Relaxed structures: P-6m2 MoP(10-10) on Pnma Sb2S3(100)

13 cells of MoP(10-10) on 3 of Sb2S3(100), with [2-429] along [001]; the film is strained by −0.4% and −2.8% in the plane and +1.1% along its normal. The learned potential PET-MAD placed the film on the substrate, for up to three pairs of terminations. DFT then relaxed up to 6 Å on each side of the interface, with the rest of the substrate held and the rest of the film rigid, and the same atoms of each slab alone.

The interface (65 Mo, 65 P, 72 S and 48 Sb atoms), relaxed in r2SCAN+rVV10:
250
Lattice="0 11.2201 0 -11.5166 0 0 0 0 50.4" pbc="T T F"
S -10.566 2.081 7.142
S -6.727 2.081 7.142
S -2.888 2.081 7.142
Sb -8.645 0.428 7.832
Sb -4.806 0.428 7.832
Sb -0.967 0.428 7.832
S -8.645 4.945 7.883
S -4.807 4.945 7.883
S -0.968 4.945 7.883
S -10.561 9.772 8.959
S -6.722 9.772 8.959
S -2.883 9.772 8.959
Sb -10.565 3.829 9.07
Sb -6.726 3.829 9.07
Sb -2.887 3.829 9.07
Sb -8.642 7.598 9.82
Sb -4.803 7.598 9.82
Sb -0.964 7.598 9.82
S -8.642 1.307 10.102
S -4.803 1.307 10.102
S -0.964 1.307 10.102
S -10.562 6.249 10.854
S -6.724 6.249 10.854
S -2.885 6.249 10.854
Sb -10.568 10.801 11.195
Sb -6.729 10.801 11.195
Sb -2.89 10.801 11.195
S -8.643 9.023 11.87
S -4.805 9.023 11.87
S -0.966 9.023 11.87
S -10.557 3.47 12.872
S -6.718 3.47 12.872
S -2.879 3.47 12.872
Sb -8.637 5.224 13.525
Sb -4.799 5.224 13.525
Sb -0.96 5.224 13.525
S -8.637 0.681 13.797
S -4.799 0.681 13.797
S -0.96 0.681 13.797
S -10.557 6.979 14.645
S -6.718 6.979 14.645
S -2.879 6.979 14.645
Sb -10.557 1.948 14.89
Sb -6.718 1.948 14.89
Sb -2.879 1.948 14.89
Sb -8.637 9.272 15.546
Sb -4.799 9.272 15.546
Sb -0.96 9.272 15.546
S -8.637 4.241 15.791
S -4.799 4.241 15.791
S -0.96 4.241 15.791
S -10.557 10.539 16.639
S -6.718 10.539 16.639
S -2.879 10.539 16.639
Sb -10.557 5.997 16.911
Sb -6.718 5.997 16.911
Sb -2.879 5.997 16.911
S -8.637 7.751 17.563
S -4.799 7.751 17.563
S -0.96 7.751 17.563
S -10.557 2.14 18.594
S -6.718 2.14 18.594
S -2.879 2.14 18.594
Sb -8.637 0.387 19.247
Sb -4.799 0.387 19.247
Sb -0.96 0.387 19.247
S -8.637 4.929 19.518
S -4.799 4.929 19.518
S -0.96 4.929 19.518
S -10.557 9.851 20.367
S -6.718 9.851 20.367
S -2.879 9.851 20.367
Sb -10.557 3.662 20.612
Sb -6.718 3.662 20.612
Sb -2.879 3.662 20.612
Sb -8.637 7.558 21.267
Sb -4.799 7.558 21.267
Sb -0.96 7.558 21.267
S -8.637 1.369 21.512
S -4.799 1.369 21.512
S -0.96 1.369 21.512
S -10.557 6.291 22.361
S -6.718 6.291 22.361
S -2.879 6.291 22.361
Sb -10.557 10.834 22.632
Sb -6.718 10.834 22.632
Sb -2.879 10.834 22.632
S -8.637 9.08 23.285
S -4.799 9.08 23.285
S -0.96 9.08 23.285
S -10.573 3.44 24.33
S -6.643 3.447 24.312
S -2.792 3.386 24.292
Sb -0.889 5.256 24.941
Sb -8.477 5.27 24.979
Sb -4.714 5.373 25.017
S -8.623 0.726 25.241
S -0.882 0.613 25.279
S -4.771 0.672 25.295
S -10.547 6.893 25.997
S -6.605 6.835 26.076
S -2.859 6.958 26.077
Sb -10.486 2.028 26.36
Sb -6.741 2.067 26.36
Sb -2.904 2.177 26.395
Sb -8.608 9.457 26.76
Sb -4.768 9.724 26.798
Sb -0.945 9.752 26.762
S -8.587 4.096 27.191
S -4.698 4.078 27.184
S -0.955 4.192 27.238
S -10.492 10.513 28.108
S -6.746 10.583 28.067
S -2.851 10.589 28.174
Sb -10.45 5.877 28.277
Sb -2.866 5.855 28.394
Sb -6.783 6.025 28.671
S -8.632 7.736 28.691
S -0.841 7.49 29.133
S -4.87 7.752 29.09
P -11.143 0.295 31.233
P -4.055 1.129 31.201
P -8.487 1.994 31.174
P -1.401 2.873 31.187
P -5.846 3.758 31.18
P -10.253 4.601 31.155
P -3.149 5.456 31.239
P -2.279 9.783 31.247
P -7.565 6.302 31.267
P -0.518 7.199 31.287
P -4.931 8.022 31.285
P -9.372 8.95 31.291
P -6.71 10.648 31.252
Mo -1.848 0.706 32.31
Mo -6.264 1.572 32.295
Mo -10.697 2.445 32.285
Mo -3.617 3.292 32.287
Mo -8.039 4.147 32.288
Mo -0.936 5.026 32.294
Mo -5.361 5.867 32.33
Mo -9.81 6.763 32.306
Mo -2.728 7.631 32.337
Mo -7.154 8.493 32.332
Mo -0.061 9.373 32.328
Mo -4.497 10.204 32.317
Mo -8.922 11.072 32.339
P -5.39 0.289 34.135
P -9.819 1.158 34.141
P -2.727 2.014 34.131
P -7.149 2.873 34.13
P -0.053 3.731 34.13
P -4.476 4.58 34.148
P -8.917 5.453 34.131
P -1.827 6.317 34.149
P -10.69 8.045 34.141
P -6.26 7.184 34.15
P -3.606 8.914 34.157
P -8.037 9.781 34.158
P -0.962 10.652 34.15
Mo -7.594 0.719 35.1
Mo -0.506 1.581 35.102
Mo -4.939 2.436 35.102
Mo -9.364 3.303 35.102
Mo -2.271 4.163 35.099
Mo -6.703 5.024 35.102
Mo -11.134 5.888 35.097
Mo -4.048 6.748 35.107
Mo -8.477 7.615 35.1
Mo -1.387 8.486 35.106
Mo -5.82 9.348 35.101
Mo -10.255 10.21 35.1
Mo -3.169 11.072 35.1
P -11.135 0.281 36.97
P -4.048 1.144 36.97
P -8.477 2.007 36.97
P -1.39 2.87 36.97
P -5.82 3.733 36.97
P -10.249 4.596 36.97
P -3.162 5.459 36.97
P -7.592 6.322 36.97
P -0.504 7.186 36.97
P -4.934 8.049 36.97
P -9.363 8.912 36.97
P -2.276 9.775 36.97
P -6.706 10.638 36.97
Mo -1.835 0.714 37.925
Mo -6.265 1.577 37.925
Mo -10.694 2.44 37.925
Mo -3.607 3.303 37.925
Mo -8.037 4.166 37.925
Mo -0.949 5.029 37.925
Mo -5.379 5.893 37.925
Mo -9.808 6.756 37.925
Mo -2.721 7.619 37.925
Mo -7.151 8.482 37.925
Mo -0.064 9.345 37.925
Mo -4.493 10.208 37.925
Mo -8.922 11.071 37.925
P -5.38 0.283 39.794
P -9.809 1.146 39.794
P -2.722 2.009 39.794
P -7.152 2.872 39.794
P -0.065 3.735 39.794
P -4.494 4.598 39.794
P -8.924 5.461 39.794
P -1.836 6.324 39.794
P -6.266 7.188 39.794
P -10.695 8.051 39.794
P -3.608 8.914 39.794
P -8.038 9.777 39.794
P -0.951 10.64 39.794
Mo -7.596 0.715 40.745
Mo -0.509 1.578 40.745
Mo -4.939 2.441 40.745
Mo -9.368 3.304 40.745
Mo -2.281 4.167 40.745
Mo -6.711 5.03 40.745
Mo -11.14 5.894 40.745
Mo -4.053 6.757 40.745
Mo -8.482 7.62 40.745
Mo -1.395 8.483 40.745
Mo -5.825 9.346 40.745
Mo -10.254 10.209 40.745
Mo -3.167 11.072 40.745
P -11.143 0.281 42.648
P -4.056 1.144 42.648
P -8.485 2.007 42.648
P -1.398 2.87 42.648
P -5.827 3.733 42.648
P -10.257 4.597 42.648
P -3.17 5.46 42.648
P -7.599 6.323 42.648
P -0.512 7.186 42.648
P -4.942 8.049 42.648
P -9.371 8.912 42.648
P -2.284 9.775 42.648
P -6.713 10.638 42.648
Mo -1.842 0.714 43.401
Mo -6.271 1.577 43.401
Mo -10.7 2.44 43.401
Mo -3.613 3.303 43.401
Mo -8.043 4.166 43.401
Mo -0.956 5.029 43.401
Mo -5.385 5.892 43.401
Mo -9.815 6.755 43.401
Mo -2.727 7.618 43.401
Mo -7.157 8.481 43.401
Mo -0.07 9.345 43.401
Mo -4.499 10.208 43.401
Mo -8.929 11.071 43.401

The strained slab of P-6m2 MoP(10-10) alone (65 Mo and 65 P atoms), relaxed in r2SCAN+rVV10:
130
Lattice="0 11.2201 0 -11.5166 0 0 0 0 25.6" pbc="T T F"
P -11.116 0.247 6.675
P -4.029 1.11 6.675
P -8.459 1.973 6.675
P -1.371 2.836 6.675
P -5.801 3.699 6.675
P -10.23 4.562 6.675
P -3.143 5.426 6.675
P -7.573 6.289 6.675
P -0.486 7.152 6.675
P -4.915 8.015 6.675
P -9.345 8.878 6.675
P -2.257 9.741 6.675
P -6.687 10.604 6.675
Mo -1.814 0.678 7.754
Mo -6.244 1.542 7.754
Mo -10.673 2.405 7.754
Mo -3.586 3.268 7.754
Mo -8.016 4.131 7.754
Mo -0.928 4.994 7.754
Mo -5.358 5.857 7.754
Mo -9.787 6.72 7.754
Mo -2.7 7.583 7.754
Mo -7.13 8.446 7.754
Mo -0.043 9.309 7.754
Mo -4.472 10.172 7.754
Mo -8.901 11.035 7.754
P -5.358 0.247 9.579
P -9.787 1.11 9.579
P -2.7 1.973 9.579
P -7.13 2.836 9.579
P -0.043 3.699 9.579
P -4.472 4.562 9.579
P -8.902 5.426 9.579
P -1.815 6.288 9.579
P -6.244 7.152 9.579
P -10.673 8.015 9.579
P -3.586 8.878 9.579
P -8.016 9.741 9.579
P -0.929 10.604 9.579
Mo -7.573 0.678 10.537
Mo -0.486 1.542 10.537
Mo -4.915 2.405 10.537
Mo -9.345 3.268 10.537
Mo -2.258 4.131 10.537
Mo -6.687 4.994 10.537
Mo -11.116 5.857 10.537
Mo -4.029 6.72 10.537
Mo -8.459 7.583 10.537
Mo -1.372 8.446 10.537
Mo -5.801 9.309 10.537
Mo -10.23 10.172 10.537
Mo -3.143 11.036 10.537
P -11.116 0.247 12.408
P -4.029 1.11 12.408
P -8.458 1.973 12.408
P -1.371 2.836 12.408
P -5.8 3.699 12.408
P -10.23 4.562 12.408
P -3.143 5.425 12.408
P -7.572 6.288 12.408
P -0.485 7.152 12.408
P -4.915 8.015 12.408
P -9.344 8.878 12.408
P -2.257 9.741 12.408
P -6.686 10.604 12.408
Mo -1.816 0.68 13.363
Mo -6.245 1.543 13.363
Mo -10.675 2.406 13.363
Mo -3.588 3.269 13.363
Mo -8.017 4.132 13.363
Mo -0.93 4.995 13.363
Mo -5.359 5.859 13.363
Mo -9.789 6.722 13.363
Mo -2.702 7.585 13.363
Mo -7.131 8.448 13.363
Mo -0.044 9.311 13.363
Mo -4.473 10.174 13.363
Mo -8.903 11.037 13.363
P -5.361 0.249 15.232
P -9.79 1.112 15.232
P -2.703 1.975 15.232
P -7.132 2.838 15.232
P -0.045 3.701 15.232
P -4.475 4.564 15.232
P -8.904 5.427 15.232
P -1.817 6.29 15.232
P -6.246 7.154 15.232
P -10.676 8.017 15.232
P -3.589 8.88 15.232
P -8.018 9.743 15.232
P -0.931 10.606 15.232
Mo -7.577 0.681 16.183
Mo -0.49 1.544 16.183
Mo -4.919 2.407 16.183
Mo -9.349 3.27 16.183
Mo -2.262 4.133 16.183
Mo -6.691 4.996 16.183
Mo -11.12 5.859 16.183
Mo -4.033 6.723 16.183
Mo -8.463 7.586 16.183
Mo -1.376 8.449 16.183
Mo -5.805 9.312 16.183
Mo -10.235 10.175 16.183
Mo -3.147 11.038 16.183
P -11.123 0.247 18.085
P -4.036 1.11 18.085
P -8.466 1.973 18.085
P -1.379 2.836 18.085
P -5.808 3.7 18.085
P -10.238 4.563 18.085
P -3.15 5.426 18.085
P -7.58 6.289 18.085
P -0.493 7.152 18.085
P -4.922 8.015 18.085
P -9.352 8.878 18.085
P -2.264 9.741 18.085
P -6.694 10.604 18.085
Mo -1.822 0.68 18.839
Mo -6.252 1.543 18.839
Mo -10.681 2.406 18.839
Mo -3.594 3.269 18.839
Mo -8.023 4.132 18.839
Mo -0.936 4.995 18.839
Mo -5.366 5.858 18.839
Mo -9.795 6.721 18.839
Mo -2.708 7.584 18.839
Mo -7.137 8.447 18.839
Mo -0.05 9.31 18.839
Mo -4.48 10.174 18.839
Mo -8.909 11.037 18.839
